Relaxed point defects in CuLaO2 (R-3m)

Each is one defect in a periodic cell, named by the atoms that it adds and removes. Nearby atoms may have rearranged, and its site needn't be the most stable one. Unless it was free, the lattice is the bulk crystal's, which may come from another functional.

N in place of one O atom (Cu12La12NO23, charge +1, atomic moments summing to 1.7 μB), loosely relaxed in r2SCAN:
48
Lattice="-7.7051 2.2243 -5.6297 -1.9263 -7.785 -5.6297 -9.6314 1.1121 5.6297" pbc="T T T"
N -9.631 -5.555 -9.596
La -9.63 -3.277 -8.346
O -7.713 -4.451 -7.437
O -15.422 -4.438 -7.433
O -11.552 -4.449 -7.441
O -9.617 -1.096 -7.402
Cu -15.412 -4.463 -5.631
Cu -3.833 -4.473 -5.625
Cu -11.565 -4.437 -5.641
Cu -7.701 -4.444 -5.634
Cu -9.622 -1.105 -5.605
Cu -5.794 -1.084 -5.626
O -15.42 -4.47 -3.827
O -11.56 -4.444 -3.842
O -7.682 -4.436 -3.835
O -3.822 -4.45 -3.821
O -13.491 -1.112 -3.826
O -9.643 -1.093 -3.808
O -5.762 -1.088 -3.822
La -13.48 -5.55 -2.871
La -9.601 -5.542 -2.88
La -5.771 -5.565 -2.816
La -15.413 -2.226 -2.821
La -11.573 -2.243 -2.818
La -7.701 -2.214 -2.813
La -3.857 -2.229 -2.823
La -13.503 1.113 -2.808
La -9.687 1.084 -2.714
La -5.733 1.088 -2.722
O -13.495 -3.361 -1.799
O -9.634 -3.349 -1.809
O -5.776 -3.335 -1.804
O -15.442 0.007 -1.8
O -11.573 -0.011 -1.788
O -7.702 0.011 -1.807
O -3.839 0.006 -1.777
Cu -11.538 -6.649 -0.052
Cu -9.652 -3.342 -0.007
Cu -5.782 -3.336 -0.001
Cu -11.567 -0.007 0.005
Cu -7.691 -0.008 -0.007
Cu -3.849 -0.004 0.019
O -9.655 -3.34 1.797
O -11.566 -0.002 1.802
O -7.698 -0.006 1.792
O -3.845 -0.024 1.817
La -9.627 -1.115 2.751
O -9.618 1.121 3.813

N in place of one O atom (Cu12La12NO23, atomic moments summing to 0.8 μB), loosely relaxed in r2SCAN:
48
Lattice="-7.7051 2.2243 -5.6297 -1.9263 -7.785 -5.6297 -9.6314 1.1121 5.6297" pbc="T T T"
N -9.595 -5.528 -9.542
La -9.626 -3.325 -8.443
O -15.418 -4.441 -7.445
O -11.565 -4.446 -7.449
O -7.69 -4.441 -7.441
O -9.619 -1.112 -7.433
Cu -15.401 -4.454 -5.643
Cu -11.569 -4.435 -5.649
Cu -7.701 -4.443 -5.642
Cu -9.622 -1.126 -5.634
O -15.396 -4.447 -3.841
O -11.557 -4.448 -3.848
O -7.702 -4.443 -3.842
O -3.845 -4.434 -3.839
O -13.481 -1.109 -3.841
O -9.638 -1.112 -3.832
O -5.762 -1.113 -3.842
La -9.628 -5.559 -2.856
La -13.484 -5.56 -2.849
La -5.771 -5.556 -2.834
La -15.402 -2.215 -2.829
La -11.568 -2.233 -2.832
La -7.693 -2.21 -2.832
La -3.853 -2.221 -2.815
La -13.499 1.111 -2.823
La -9.65 1.104 -2.791
La -5.763 1.104 -2.809
O -13.484 -3.348 -1.812
O -9.632 -3.339 -1.822
O -5.78 -3.336 -1.813
O -15.427 0.007 -1.814
O -11.587 -0.017 -1.809
O -7.709 0.004 -1.817
O -3.839 0.01 -1.8
Cu -11.542 -6.642 -0.027
Cu -13.469 -3.344 -0.01
Cu -9.635 -3.323 -0.02
Cu -5.776 -3.336 -0.012
Cu -15.42 0.01 -0.013
Cu -11.562 -0.011 -0.01
Cu -7.696 -0.009 -0.016
Cu -3.86 0.01 -0.001
O -9.623 -3.326 1.782
O -11.559 -0.006 1.79
O -7.702 -0.001 1.784
O -3.861 -0.006 1.801
La -9.63 -1.116 2.779
O -9.63 1.114 3.803

N in place of one O atom (Cu25La25NO49, charge -1), loosely relaxed in r2SCAN:
100
Lattice="-9.6314 -5.5607 5.6297 0 11.1214 5.6297 -9.6314 5.5607 -5.6297" pbc="T T T"
N -9.632 5.562 -3.875
La -11.517 4.47 -2.876
La -7.748 4.472 -2.871
La -9.631 7.737 -2.869
O -13.522 3.314 -1.802
O -9.633 3.304 -1.791
O -5.741 3.313 -1.803
O -11.585 6.685 -1.791
O -7.677 6.687 -1.789
O -9.631 10.053 -1.801
Cu -15.415 0.006 -0.002
Cu -11.528 0.005 0.007
Cu -7.736 0.005 0.008
Cu -17.329 3.327 0
Cu -13.497 3.329 -0.005
Cu -9.633 3.308 0.007
Cu -5.766 3.329 -0.006
Cu -1.935 3.327 0.002
Cu -15.39 6.694 0.008
Cu -11.583 6.683 0.007
Cu -7.681 6.685 0.009
Cu -3.874 6.694 0.008
Cu -13.493 9.981 0.009
Cu -9.632 10.024 -0.004
Cu -5.772 9.98 0.008
Cu -7.718 13.343 0.002
O -15.378 0.011 1.798
O -11.549 0.002 1.808
O -7.716 0.002 1.809
O -3.889 0.01 1.794
O -13.475 3.341 1.798
O -9.632 3.333 1.809
O -5.788 3.341 1.798
O -17.31 3.359 1.8
O -1.954 3.359 1.801
O -15.403 6.678 1.809
O -11.561 6.672 1.809
O -7.704 6.673 1.811
O -3.862 6.675 1.809
O -13.486 9.999 1.81
O -9.633 9.998 1.799
O -5.782 9.999 1.808
O -11.566 13.308 1.795
O -7.701 13.31 1.801
La -13.493 -1.11 2.825
La -9.634 -1.111 2.831
La -5.771 -1.11 2.826
La -15.414 2.221 2.806
La -11.563 2.217 2.812
La -7.7 2.217 2.812
La -3.849 2.22 2.808
La -17.338 5.551 2.825
La -13.492 5.557 2.812
La -9.632 5.559 2.807
La -5.772 5.557 2.815
La -1.925 5.55 2.825
La -15.408 8.894 2.83
La -11.561 8.903 2.811
La -7.704 8.904 2.814
La -3.857 8.895 2.824
La -13.476 12.239 2.825
La -9.633 12.238 2.808
La -5.787 12.238 2.824
O -11.553 -2.233 3.829
O -7.711 -2.233 3.827
O -13.48 1.121 3.837
O -9.631 1.119 3.84
O -5.782 1.12 3.837
O -15.401 4.446 3.837
O -11.557 4.447 3.82
O -7.707 4.446 3.821
O -3.862 4.445 3.838
O -17.34 7.792 3.829
O -13.477 7.779 3.839
O -9.632 7.783 3.821
O -5.785 7.78 3.839
O -1.926 7.793 3.822
O -15.418 11.119 3.825
O -11.552 11.112 3.836
O -7.712 11.113 3.837
O -3.844 11.116 3.822
Cu -9.631 1.117 5.642
Cu -11.574 4.437 5.619
Cu -7.689 4.435 5.621
Cu -13.48 7.782 5.641
Cu -9.633 7.806 5.62
Cu -5.78 7.784 5.641
Cu -1.924 7.786 5.625
Cu -3.851 11.119 5.624
O -9.632 1.109 7.44
O -11.575 4.437 7.419
O -7.687 4.436 7.421
O -13.487 7.786 7.439
O -9.632 7.807 7.42
O -5.776 7.786 7.439
La -9.631 3.346 8.449
La -11.549 6.667 8.448
La -7.713 6.666 8.447
O -9.631 5.56 9.385
Cu -9.631 5.56 11.226
